Relaxed point defects in CsMg2LiTe3 (P2221)

Each is one defect in a periodic cell, named by the atoms that it adds and removes. Nearby atoms may have rearranged, and its site needn't be the most stable one. Unless it was free, the lattice is the bulk crystal's, which may come from another functional.

Sb in place of one Te atom (Cs8Li8Mg16SbTe23, charge +1), loosely relaxed in r2SCAN+rVV10:
56
Lattice="0 0 12.9829 0 -13.0269 0 11.0691 -6.5134 6.4914" pbc="T T T"
Sb 0.298 -11.335 1.233
Te 0.011 -4.893 1.641
Li 1.969 -12.978 3.19
Mg 1.742 -9.74 3.161
Li 1.907 -6.512 3.276
Mg 1.728 -3.347 3.352
Te 7.753 -11.402 4.847
Te 0.06 -8.072 4.812
Cs 5.556 -8.137 4.841
Te 7.802 -4.834 4.825
Cs 5.527 -14.658 4.937
Te 3.27 -11.328 4.851
Te 0.155 -1.58 4.905
Te 3.289 -4.932 4.963
Mg 9.373 -16.243 6.432
Li 9.241 -6.464 6.398
Li 9.161 -13.009 6.483
Mg 1.81 -12.928 6.537
Mg 9.33 -9.853 6.478
Mg 1.768 -6.621 6.537
Te 7.867 -8.13 8.04
Te 7.833 -14.662 8.106
Cs 5.604 -11.346 8.06
Te 0.035 -4.935 8.054
Cs 5.559 -4.861 8.111
Te 3.17 -8.3 8.278
Te 3.272 -14.412 8.36
Mg 9.55 -6.708 9.621
Mg 9.352 -13.016 9.715
Mg 1.696 -3.252 9.653
Mg 1.359 -9.704 9.817
Li 1.842 -6.488 9.771
Li 1.564 -13.001 9.937
Te 8.165 -4.843 11.095
Te 7.814 -11.365 11.335
Cs 5.61 -7.997 11.314
Te 3.253 -4.805 11.324
Cs 5.667 -14.759 11.392
Te 2.36 -11.323 12.077
Mg 9.505 -16.256 12.918
Li 9.251 -13.016 12.927
Mg 9.434 -9.767 12.924
Li 9.282 -6.52 12.885
Mg 1.764 -6.431 13.001
Mg 1.487 -13.813 13.099
Te 7.901 -14.688 14.544
Te 7.828 -8.14 14.475
Te 11.033 -17.971 14.606
Cs 5.536 -11.402 14.584
Te 3.321 -8.058 14.589
Cs 5.606 -4.9 14.587
Te 3.35 -14.821 14.721
Mg 9.311 -12.95 16.171
Mg 9.227 -6.484 16.154
Te 10.857 -8.295 17.681
Te 10.996 -14.427 17.885

Sb in place of one Te atom (Cs16Li16Mg32SbTe47, charge -1), relaxed in r2SCAN+rVV10:
112
Lattice="-11.0691 0 12.9829 11.0691 0 12.9829 -11.0691 13.0269 0" pbc="T T T"
Sb 0.002 1.586 1.619
Te -3.262 4.898 1.598
Cs -5.54 8.159 1.633
Mg -1.69 0.078 3.203
Li 1.795 0.071 3.174
Mg -9.418 9.811 3.254
Te -3.261 1.644 4.912
Cs -5.516 4.887 4.865
Te -7.855 8.17 4.859
Te -3.217 8.169 4.881
Te -11.091 11.449 4.884
Cs -5.565 11.42 4.856
Mg -1.659 3.253 6.466
Mg -9.335 6.519 6.496
Li -1.836 6.508 6.483
Mg -12.713 9.778 6.487
Li -12.928 13.017 6.48
Mg -9.33 13.024 6.456
Cs -5.535 1.633 8.12
Te 0 1.569 8.101
Cs 5.542 1.615 8.117
Te -7.861 4.86 8.131
Te -3.216 4.864 8.101
Te -11.074 8.086 8.113
Cs -5.532 8.147 8.114
Te 0.002 8.08 8.115
Te -14.296 11.367 8.112
Te -7.849 11.38 8.128
Te -3.221 11.377 8.101
Mg -1.734 0.005 9.728
Li 1.845 0.005 9.727
Mg 1.637 3.254 9.729
Mg -12.79 6.508 9.744
Li -9.232 6.512 9.748
Mg -1.739 6.522 9.737
Li 1.85 6.512 9.735
Mg -9.419 9.772 9.729
Mg -9.416 3.25 9.772
Te -7.814 1.639 11.322
Te -7.851 8.176 11.348
Te -3.216 1.656 11.374
Te 3.207 1.657 11.352
Te 7.839 1.663 11.36
Te -11.073 4.948 11.363
Cs -5.551 4.884 11.366
Te 0 4.951 11.359
Te -14.286 8.174 11.365
Te -3.219 8.171 11.374
Cs -16.638 11.409 11.386
Cs -5.492 11.425 11.376
Te -11.073 11.458 11.357
Li -1.847 0.002 12.982
Mg -9.379 0.061 13.025
Mg -1.647 3.263 12.982
Li -12.92 6.503 12.976
Mg -9.326 6.498 12.985
Li -1.844 6.531 12.988
Mg 1.728 6.53 12.986
Mg -12.714 9.764 12.986
Mg -1.657 9.811 12.98
Mg -9.34 13.024 12.982
Li 9.276 0.075 13.056
Mg -12.683 3.209 13.063
Cs -5.603 1.623 14.606
Te -0.002 1.571 14.607
Cs 5.609 1.625 14.604
Te -7.808 4.898 14.629
Te -3.212 4.866 14.596
Te 3.209 4.864 14.618
Te -11.072 8.074 14.607
Te -0.002 8.105 14.607
Cs -5.517 8.169 14.604
Te -18.905 11.362 14.612
Te -14.282 11.377 14.594
Te -7.858 11.374 14.62
Te -3.231 11.37 14.601
Mg -9.454 3.208 16.144
Mg -1.731 -0.001 16.233
Li 1.847 0 16.233
Mg 1.643 3.262 16.233
Mg -12.813 6.49 16.229
Li -9.221 6.5 16.237
Mg -1.731 6.53 16.227
Li 1.842 6.529 16.227
Mg -9.429 9.762 16.229
Te -7.835 1.664 17.848
Te 3.214 1.656 17.84
Cs -5.557 4.867 17.848
Te -7.858 8.171 17.85
Cs -5.491 11.408 17.828
Te -3.208 1.658 17.865
Te -11.068 4.942 17.851
Te -0.005 4.951 17.855
Te -3.227 8.163 17.87
Te -11.069 11.458 17.858
Li -1.845 0.004 19.488
Mg 1.731 0.005 19.487
Mg -1.64 3.255 19.488
Mg -9.348 6.498 19.47
Li -1.85 6.518 19.478
Mg -12.722 9.768 19.481
Te -0.004 1.567 21.116
Te -7.849 4.857 21.113
Te -3.218 4.864 21.085
Cs -5.529 8.136 21.097
Te -7.845 11.363 21.099
Mg -9.426 9.771 22.723
Li -9.212 13.012 22.734
Mg -12.809 13.017 22.756
Te -7.842 8.158 24.324
Te -11.05 11.44 24.326
Cs -5.498 4.862 24.35

Sb in place of one Te atom (Cs16Li16Mg32SbTe47, atomic moments summing to 0.5 μB), relaxed in r2SCAN+rVV10:
112
Lattice="-11.0691 0 12.9829 11.0691 0 12.9829 -11.0691 13.0269 0" pbc="T T T"
Te -3.251 4.889 1.598
Cs -5.51 8.121 1.631
Li 1.849 0.062 3.215
Mg -12.703 12.893 3.186
Mg -9.397 9.737 3.266
Te -3.074 1.664 4.755
Cs -5.516 4.88 4.867
Te -7.832 8.131 4.873
Te -3.222 8.165 4.883
Te -11.02 11.415 4.894
Cs -5.519 11.399 4.886
Li -1.79 0 6.45
Mg 1.779 0.001 6.489
Mg -1.593 3.267 6.488
Mg -9.334 6.493 6.506
Li -1.845 6.511 6.486
Mg -12.714 9.765 6.49
Te 0.02 1.561 8.107
Cs -5.521 1.652 8.107
Te -3.217 4.835 8.084
Te -11.069 8.082 8.11
Cs -5.533 8.124 8.132
Te -0.004 8.081 8.117
Te -14.295 11.415 8.058
Te -7.834 11.36 8.139
Te -3.231 11.366 8.097
Te -7.858 4.83 8.159
Mg -1.73 0.008 9.726
Mg 1.657 3.254 9.735
Mg -12.804 6.522 9.734
Mg -1.737 6.497 9.731
Li 1.852 6.509 9.739
Mg -9.421 9.763 9.739
Li -9.207 13.019 9.739
Mg -9.489 3.266 9.75
Li -9.233 6.509 9.751
Te -0.049 11.407 11.323
Te -3.232 1.653 11.365
Te 3.22 1.651 11.352
Te 7.819 1.658 11.351
Cs -5.548 4.893 11.386
Te -0.001 4.936 11.355
Te -11.09 4.968 11.361
Te -3.242 8.133 11.362
Te -14.29 8.186 11.356
Te -7.855 8.163 11.352
Cs -16.587 11.398 11.376
Cs -5.513 11.399 11.358
Te -11.074 11.459 11.352
Te -8.006 1.661 11.485
Li -1.85 0 12.977
Li 9.266 0.063 12.997
Mg -12.735 3.254 12.987
Mg -1.651 3.255 12.982
Li -12.93 6.525 12.978
Mg -9.334 6.501 12.995
Li -1.845 6.506 12.979
Mg 1.734 6.508 12.984
Mg -1.67 9.74 12.963
Mg -12.715 9.771 12.983
Mg -20.489 12.855 13.035
Mg -9.335 13.023 12.981
Cs -5.551 1.64 14.625
Te 0.001 1.566 14.603
Cs 5.579 1.617 14.576
Sb -11.047 1.665 14.591
Te 3.221 4.849 14.613
Te -7.804 4.899 14.633
Te -3.215 4.86 14.594
Te -11.072 8.082 14.608
Cs -5.53 8.135 14.599
Te 0.002 8.084 14.604
Te -14.287 11.378 14.593
Te -7.847 11.368 14.614
Te -3.232 11.356 14.553
Te -18.888 11.342 14.656
Mg -1.732 0.001 16.228
Mg -9.39 3.258 16.229
Mg 1.649 3.254 16.227
Mg -12.811 6.509 16.225
Li -9.208 6.525 16.235
Mg -1.726 6.511 16.225
Li 1.853 6.5 16.232
Mg -9.424 9.768 16.227
Li -9.213 13.024 16.229
Te 3.235 1.653 17.84
Te -11.052 4.967 17.849
Te -7.841 8.187 17.85
Cs -5.499 11.399 17.805
Te -7.803 1.657 17.861
Te -3.213 1.657 17.858
Cs -5.525 4.891 17.85
Te -0.001 4.938 17.855
Te -3.211 8.172 17.851
Te -11.065 11.46 17.856
Mg 1.734 0.007 19.479
Mg -1.655 3.257 19.475
Mg -9.332 6.522 19.476
Li -1.848 6.515 19.47
Mg -12.721 9.768 19.475
Li -12.928 13.022 19.472
Cs -5.514 1.626 21.109
Te -0.017 1.561 21.098
Te -7.846 4.862 21.108
Te -3.217 4.867 21.081
Cs -5.512 8.135 21.085
Te -7.834 11.416 21.145
Mg -1.775 0.007 22.721
Mg -9.413 9.759 22.71
Li -9.273 13.022 22.754
Cs -5.513 4.869 24.334
Te -7.848 8.168 24.333
